Relaxed structures from a DFT study of the aqueous cleavage of the Si-O bond of Si(CH3)2(OH)-OH (a cluster model of a low-k organosilicate) by HF2⁻; 3 further explicit waters

They can include metastable forms and fragments. Learned potentials proposed many of the starting structures.

The reactants' complex (2 C, 2 F, 15 H, 5 O and 1 Si atoms, charge -1, singlet), relaxed in B3LYP-D4 in a continuum of water:
25
pbc="F F F"
C -2.104 0.921 -1.55
Si -0.341 0.854 -0.979
C 0.759 2.13 -1.754
O 0.349 -0.618 -1.339
O -0.403 1.039 0.675
F 1.777 0.574 2.109
F 0.95 -1.077 3.491
O -1.422 -1.191 2.051
O -0.938 -2.716 -0.174
O 2.862 -0.747 -0.024
H -2.564 1.889 -1.289
H -2.699 0.121 -1.079
H -2.165 0.796 -2.643
H 0.38 3.145 -1.549
H 0.805 1.995 -2.847
H 1.784 2.06 -1.356
H -0.104 -1.423 -0.974
H 0.442 0.953 1.187
H 1.348 -0.313 2.868
H -0.655 -1.281 2.654
H -1.225 -0.353 1.575
H -0.333 -3.443 0.039
H -1.123 -2.27 0.692
H 2.05 -0.771 -0.572
H 2.569 -0.275 0.785

The products' complex (2 C, 2 F, 15 H, 5 O and 1 Si atoms, charge -1, singlet), relaxed in B3LYP-D4 in a continuum of water:
25
pbc="F F F"
C -3.052 -0.795 -1.127
Si -1.56 -0.645 -0.05
C -1.844 -0.887 1.76
O -0.787 0.76 -0.377
O 1.317 0.759 -2.268
F -0.55 -1.869 -0.516
F 0.729 1.803 1.316
O 2.299 -1.398 -0.755
O 2.267 2.868 -0.585
O 2.367 -0.161 1.698
H -3.792 -0.022 -0.864
H -3.526 -1.782 -1.005
H -2.783 -0.666 -2.188
H -2.513 -0.104 2.151
H -0.894 -0.838 2.317
H -2.31 -1.867 1.955
H -0.186 1.181 0.333
H 0.481 0.806 -1.757
H 1.72 2.549 0.174
H 1.413 -1.797 -0.727
H 2.382 -0.957 0.128
H 2.057 2.214 -1.284
H 1.781 0.006 -1.836
H 3.23 0.218 1.919
H 1.754 0.622 1.589

An intermediate (2 C, 2 F, 15 H, 5 O and 1 Si atoms, charge -1, singlet), relaxed in B3LYP-D4 in a continuum of water:
25
pbc="F F F"
C 1.506 1.162 -2.053
Si 0.38 -0.285 -1.679
C -1.439 -0.262 -2.119
O 0.919 -1.423 -0.542
O -0.173 0.797 0
F 0.881 -1.273 -3.001
F -2.037 0.027 1.561
O 1.625 1.078 2.035
O -1.052 -2.405 1.217
O -0.544 0.538 3.605
H 2.17 1.374 -1.199
H 0.909 2.071 -2.231
H 2.131 0.979 -2.939
H -1.865 0.746 -2.004
H -1.611 -0.602 -3.151
H -1.997 -0.932 -1.444
H 1.348 -2.182 -0.965
H 0.561 0.912 0.656
H -0.953 0.476 0.555
H 2.229 0.321 2.084
H 0.91 0.882 2.695
H -1.5 -1.541 1.397
H -0.327 -2.144 0.609
H -1.183 0.363 2.853
H -0.888 1.321 4.059

An intermediate (2 C, 2 F, 15 H, 5 O and 1 Si atoms, charge -1, singlet), relaxed in B3LYP-D4 in a continuum of water:
25
pbc="F F F"
C -0.601 1.944 -1.17
Si 0.877 0.943 -0.612
C 2.01 0.089 -1.832
O -0.303 -0.756 -0.793
O 0.981 0.493 1.018
F 1.876 2.329 -0.364
F -2.336 -0.889 0.719
O -2.745 1.453 1.777
O -0.355 -1.541 2.345
O 0.855 -3.004 0.348
H -0.342 2.461 -2.11
H -1.516 1.361 -1.341
H -0.817 2.73 -0.427
H 1.477 -0.106 -2.777
H 2.902 0.692 -2.054
H 2.341 -0.887 -1.441
H -1.145 -0.764 -0.229
H 1.504 1.118 1.541
H 0.167 -1.585 -0.533
H -2.06 2.026 1.403
H -2.585 0.564 1.355
H -1.198 -1.392 1.845
H 0.197 -0.797 2.011
H 0.424 -2.652 1.167
H 0.392 -3.832 0.153
